Relaxed surfaces of CuNH3Cl (I213)

Miller indices refer to the conventional cell with roughly a = 8.4 Å. A slab's termination, or an adsorbate's site, needn't be the most stable one. Unless it was free, the lattice is the bulk crystal's, which may come from another functional.

A (110) slab (8 Cl, 8 Cu, 24 H and 8 N atoms), relaxed in r2SCAN:
48
Lattice="7.2459 0 0 -2.4153 6.8315 0 0 0 24.9199" pbc="T T F"
H 3.551 4.659 7.077
H 0.943 1.078 7.427
Cl 4.795 1.562 7.747
H 3.311 6.118 7.805
N 3.73 5.193 7.922
H 4.745 5.298 7.997
H 2.348 1.542 8.119
Cl -0.077 5.321 8.134
N 1.33 1.599 8.209
Cu 0.657 3.365 8.301
H 1.073 1.078 9.05
Cu 5.47 2.523 9.493
Cu 3.038 4.315 9.459
H 0.698 6.417 10.132
N 3.499 0.004 10.982
Cl -2.176 6.778 11.018
Cu 2.97 6.818 10.974
H 3.131 0.954 11.051
N -1.2 3.406 11.067
H -1.463 4.393 11.059
Cl 2.34 3.315 11.178
H -0.185 3.373 11.173
H 0.706 6.309 11.772
H 5.642 2.994 11.91
H 0.942 1.194 13.01
H 3.298 4.477 13.148
H 0.827 2.658 13.747
Cl -0.07 5.019 13.741
N 1.196 1.712 13.853
H 2.214 1.793 13.861
Cl 4.7 1.916 13.902
N 3.668 5.008 13.938
H 4.686 4.977 13.869
Cu 3.022 6.781 13.946
H 3.402 4.505 14.787
Cu 0.555 0.874 15.427
Cu 0.64 6.011 15.461
H 5.489 3.079 15.87
Cu 0.538 3.449 16.619
N 5.895 3.495 16.711
Cl 2.627 3.409 16.786
H 5.502 4.435 16.801
H 3.413 1.116 16.923
N 3.652 0.124 16.998
H 4.665 0.037 17.115
Cl 4.705 6.749 17.172
H 5.533 2.957 17.493
H 0.793 6.608 17.843

A (211) slab (12 Cl, 12 Cu, 36 H and 12 N atoms), relaxed in r2SCAN with the first 30 atoms held:
72
Lattice="7.2459 0 0 0 11.8325 0 0 0 26.0375" pbc="T T F"
N 1.247 5.916 11.021
H 2.265 5.984 10.978
Cl 4.749 6.116 11.017
N 1.247 0.097 11.188
H 2.265 0.099 11.269
Cl 4.749 0 11.364
Cu 5.449 4.402 12.007
H 0.872 0.168 12.136
H 5.54 8.089 12.309
H 5.54 9.728 12.427
H 5.703 2.005 12.484
Cl 2.334 2.758 12.725
Cu 0.618 5.916 12.8
Cu 0.561 8.874 12.84
Cl 2.66 8.874 12.84
N 5.92 8.874 12.84
H 7.096 2.791 12.859
N 6.078 2.861 12.896
Cu 3.034 4.473 13.715
H 5.54 8.806 13.786
H 3.287 0.785 13.902
H 5.814 2.859 13.883
H 3.399 10.979 13.941
H 3.399 6.869 14.113
N 3.662 0 14.437
H 4.681 0.068 14.394
Cl 7.164 0.2 14.433
N 3.662 6.013 14.604
H 4.681 6.016 14.684
Cl 7.164 5.916 14.779
H 5.808 0.428 7.002
H 6.613 10.887 7.42
Cl 2.641 0.405 7.599
N 6.417 0.012 7.701
H 0.065 0.505 7.688
Cu 3.223 10.582 8.745
H 3.206 2.187 8.988
H 3.283 8.152 9.144
H 3.259 3.812 9.195
Cl 7.241 8.676 9.239
Cu 5.605 0.04 9.429
Cl 0.323 2.928 9.5
H 4.747 8.781 9.522
N 3.598 2.932 9.572
N 3.74 8.955 9.566
Cu 5.482 2.883 9.66
Cu 0.639 10.38 10.291
H 3.179 2.84 10.499
H 0.97 5.055 10.543
H 0.855 6.696 10.489
H 3.476 8.943 10.554
H 0.988 0.957 10.699
Cu 0.634 10.322 15.435
H 0.666 2.126 15.589
H 3.304 6.093 15.551
H 0.641 3.763 15.744
H 0.864 7.92 15.943
Cu 2.952 2.872 16.01
N 1.065 2.909 16.112
Cl 5.038 3.021 16.142
Cl 4.755 8.76 16.091
Cu 2.96 0.025 16.2
H 2.309 8.702 16.197
N 1.295 8.77 16.31
Cu 5.353 10.59 16.919
H 0.742 2.803 17.069
H 5.704 1.139 17.332
H 1.109 8.812 17.308
N 5.941 0.294 17.86
H 6.953 0.282 18.01
Cl 2.11 0.08 18.127
H 5.483 0.376 18.762

A (312) slab (20 Cl, 20 Cu, 60 H and 20 N atoms), relaxed in r2SCAN with the first 62 atoms held:
120
Lattice="7.2459 0 0 2.4153 18.0745 0 0 0 28.1759" pbc="T T F"
H 2.265 1.414 11.323
Cl 4.749 1.335 11.435
H 3.287 14.205 11.542
Cu 7.864 7.416 11.727
H 3.399 12.603 11.891
H 5.54 10.44 12.15
H 0.872 1.645 12.161
H 5.703 3.516 12.156
N 3.662 13.535 12.216
H 4.681 13.594 12.162
Cl 7.164 13.731 12.175
Cl 2.334 4.3 12.25
N 6.078 4.434 12.399
H 7.096 4.357 12.375
H 3.399 8.6 12.836
Cu 3.034 6.171 12.898
H 7.956 17.543 12.876
H 7.956 15.912 13.07
H 5.814 4.618 13.369
Cu 2.976 16.783 13.444
Cl 5.076 16.783 13.444
N 8.335 16.783 13.444
N 3.662 7.852 13.48
Cu 7.864 12.234 13.471
H 4.681 7.87 13.559
Cl 7.164 7.79 13.671
H 3.287 2.585 13.778
Cu 3.034 13.871 13.963
H 3.399 0.984 14.127
H 4.681 1.974 14.398
Cl 7.164 2.111 14.411
H 3.287 8.1 14.398
H 8.118 9.971 14.392
H 7.956 16.895 14.386
N 3.662 1.915 14.452
Cl 4.749 10.755 14.486
H 2.265 10.813 14.611
N 8.493 10.889 14.635
H 7.956 5.924 15.112
Cu 5.449 12.626 15.134
H 5.814 15.055 15.073
H 0.71 4.293 15.306
H 8.229 11.073 15.605
Cu 0.618 0.615 15.707
N 1.089 5.164 15.68
Cu 2.976 5.164 15.68
Cl 5.076 5.164 15.68
N 6.078 14.307 15.717
H 7.096 14.325 15.795
Cl 2.334 14.245 15.907
H 5.703 9.04 16.015
Cu 3.034 2.252 16.199
H 5.814 7.439 16.363
H 0.71 5.276 16.622
H 7.096 8.429 16.634
Cl 2.334 8.566 16.647
H 5.703 14.556 16.634
H 3.287 16.426 16.628
N 6.078 8.371 16.688
Cl 7.164 17.211 16.722
H 4.681 17.268 16.848
N 3.662 17.345 16.871
H 5.803 0.901 7.073
Cl 2.65 1.023 7.669
H 7.304 1.145 7.722
N 6.419 0.648 7.839
H 9.049 17.731 7.757
H 3.289 4.68 8.581
H 3.221 3.044 8.689
Cl 7.588 3.852 9.045
N 3.618 3.884 9.12
Cu 5.646 17.687 9.106
Cu 5.502 3.845 9.219
H 8.084 7.624 9.283
Cu 5.609 1.007 9.53
H 1.077 6.065 9.727
H 2.288 7.184 9.929
Cl 4.772 7.283 9.909
Cl 2.411 15.904 9.94
H 3.198 3.974 10.048
N 1.278 7.035 9.984
H 5.698 15.374 9.956
H 7.162 16.059 10.214
N 6.156 16.242 10.22
H 0.986 2.137 10.599
H 5.633 10.992 10.622
Cu 3.058 17.772 10.661
H 5.559 9.383 10.895
N 1.248 1.389 11.246
Cu 5.462 5.787 11.222
N 5.964 10.257 11.24
H 5.889 16.418 11.191
Cl 2.691 10.309 11.297
Cu 7.848 10.238 11.396
Cu 5.448 1.064 17.158
H 5.854 3.478 17.162
H 3.048 12.305 17.264
H 3.076 10.669 17.432
Cu 5.362 11.485 17.689
N 6.117 2.718 17.793
N 3.475 11.54 17.79
Cl 7.448 11.659 17.792
H 3.401 17.537 17.834
H 7.136 2.746 17.887
Cu 3.037 7.068 17.952
Cl 2.331 2.615 18.151
Cu 5.372 8.727 18.414
H 5.737 2.962 18.703
H 3.157 11.623 18.751
H 3.26 4.793 18.886
Cl 7.151 5.664 18.895
H 4.7 5.616 19.017
N 3.684 5.698 19.101
H 8.103 10.036 19.324
Cu 7.755 7.617 19.362
N 8.345 9.303 19.997
H 3.481 5.916 20.071
H 2.112 9.32 20.142
Cl 4.514 9.144 20.292
H 7.891 9.549 20.872

A (321) slab (20 Cl, 20 Cu, 60 H and 20 N atoms), relaxed in r2SCAN with the first 64 atoms held:
120
Lattice="7.2459 0 0 -2.4153 18.0745 0 0 0 28.2135" pbc="T T F"
H -0.15 16.855 11.334
Cl 2.334 16.74 11.409
H 0.983 3.796 11.542
H 3.125 12.885 11.629
Cu 5.449 10.659 11.701
H 0.872 5.412 11.813
H 3.125 14.472 12.055
N 1.247 4.54 12.19
H 2.265 4.615 12.162
Cl 4.749 4.737 12.224
H 3.399 7.451 12.187
H -1.543 16.758 12.199
Cu 0.618 9.068 12.327
Cl 0.245 13.556 12.3
N 3.505 13.556 12.3
Cu 5.391 13.556 12.3
H 5.703 0.423 12.888
Cu 5.449 2.866 12.872
H 0.983 11.346 13.171
H 3.125 13.31 13.216
Cl 2.334 1.116 13.267
H -0.15 1.123 13.404
N 6.078 1.186 13.455
N 1.247 10.413 13.491
Cl 4.749 10.285 13.645
H 2.265 10.4 13.571
H 0.983 15.415 13.778
Cu 0.618 4.204 13.937
H 5.54 6.43 13.865
H 0.872 17.031 14.049
H 5.54 8.017 14.291
H 5.814 0.996 14.423
H 0.872 10.303 14.435
N 1.247 16.159 14.427
H 2.265 16.234 14.398
Cu 0.561 7.101 14.536
Cl 2.66 7.101 14.536
N 5.92 7.101 14.536
Cl 4.749 16.356 14.461
Cu 3.034 2.613 14.563
H -1.543 12.042 15.124
Cu -1.797 14.486 15.109
H 3.399 4.891 15.407
H 5.54 6.855 15.452
Cl 2.334 12.736 15.503
H -0.15 12.742 15.64
N 3.662 3.958 15.727
N -1.168 12.805 15.691
H 4.681 3.945 15.807
Cl -0.082 3.829 15.881
H 3.399 8.96 16.015
H -1.706 18.05 16.102
Cu 0.618 15.823 16.173
H 3.287 10.576 16.286
H 0.71 1.562 16.527
H 4.681 9.779 16.634
H 3.287 3.848 16.671
N 3.662 9.704 16.663
Cl -0.082 9.901 16.697
H -1.432 12.616 16.659
N 1.089 0.646 16.772
Cu 2.976 0.646 16.772
Cl 5.076 0.646 16.772
Cu 3.034 14.232 16.799
H 3.387 17.96 7.198
H 4.208 16.543 7.367
N 4.001 17.433 7.813
Cl 0.222 17.854 7.782
H -2.357 17.931 7.89
H 0.876 13.551 8.528
Cu 0.809 16.013 8.594
Cl 4.84 14.032 8.717
H 2.337 14.1 9.02
N 1.331 14.263 9.094
H -1.255 10.246 9.336
H 3.205 1.258 9.493
Cu 3.189 17.143 9.517
H -1.546 11.853 9.556
H 3.259 2.813 10.004
N -1.107 11.027 9.967
H -0.097 11.185 10.01
Cl 0.323 1.889 10.127
Cl 2.336 11.263 10.068
H 1.067 14.064 10.062
Cu -1.768 15.502 10.083
N 3.599 1.878 10.206
Cu 5.483 1.814 10.279
H 3.335 7.01 10.622
Cu 3.054 9.445 10.824
H -1.431 17.792 10.928
Cl -0.068 7.582 11.003
H 3.181 1.612 11.101
H 4.72 7.632 11.229
N 3.701 7.719 11.25
N -1.168 16.859 11.254
H 0.868 5.581 17.402
Cu 0.638 8.035 17.358
H 3.432 16.546 17.544
H 0.692 0.399 17.674
Cl 4.759 6.372 17.716
H 2.314 6.299 17.802
N 1.299 6.345 17.925
N 3.669 15.627 17.927
H 4.683 15.57 18.045
Cl -0.084 15.501 18.132
H 0.646 11.613 18.192
Cu 2.955 9.404 18.398
H 0.628 13.197 18.642
Cu 2.933 12.259 18.743
N 1.046 12.287 18.848
H 3.246 15.574 18.848
H 1.112 6.197 18.912
Cu 5.35 8.023 18.866
Cl 5.02 12.369 18.9
H 5.693 10.29 19.708
H 0.719 12.012 19.77
N 5.934 9.363 20.071
H -0.299 9.329 20.214
Cl 2.102 9.11 20.301
H 5.478 9.278 20.974
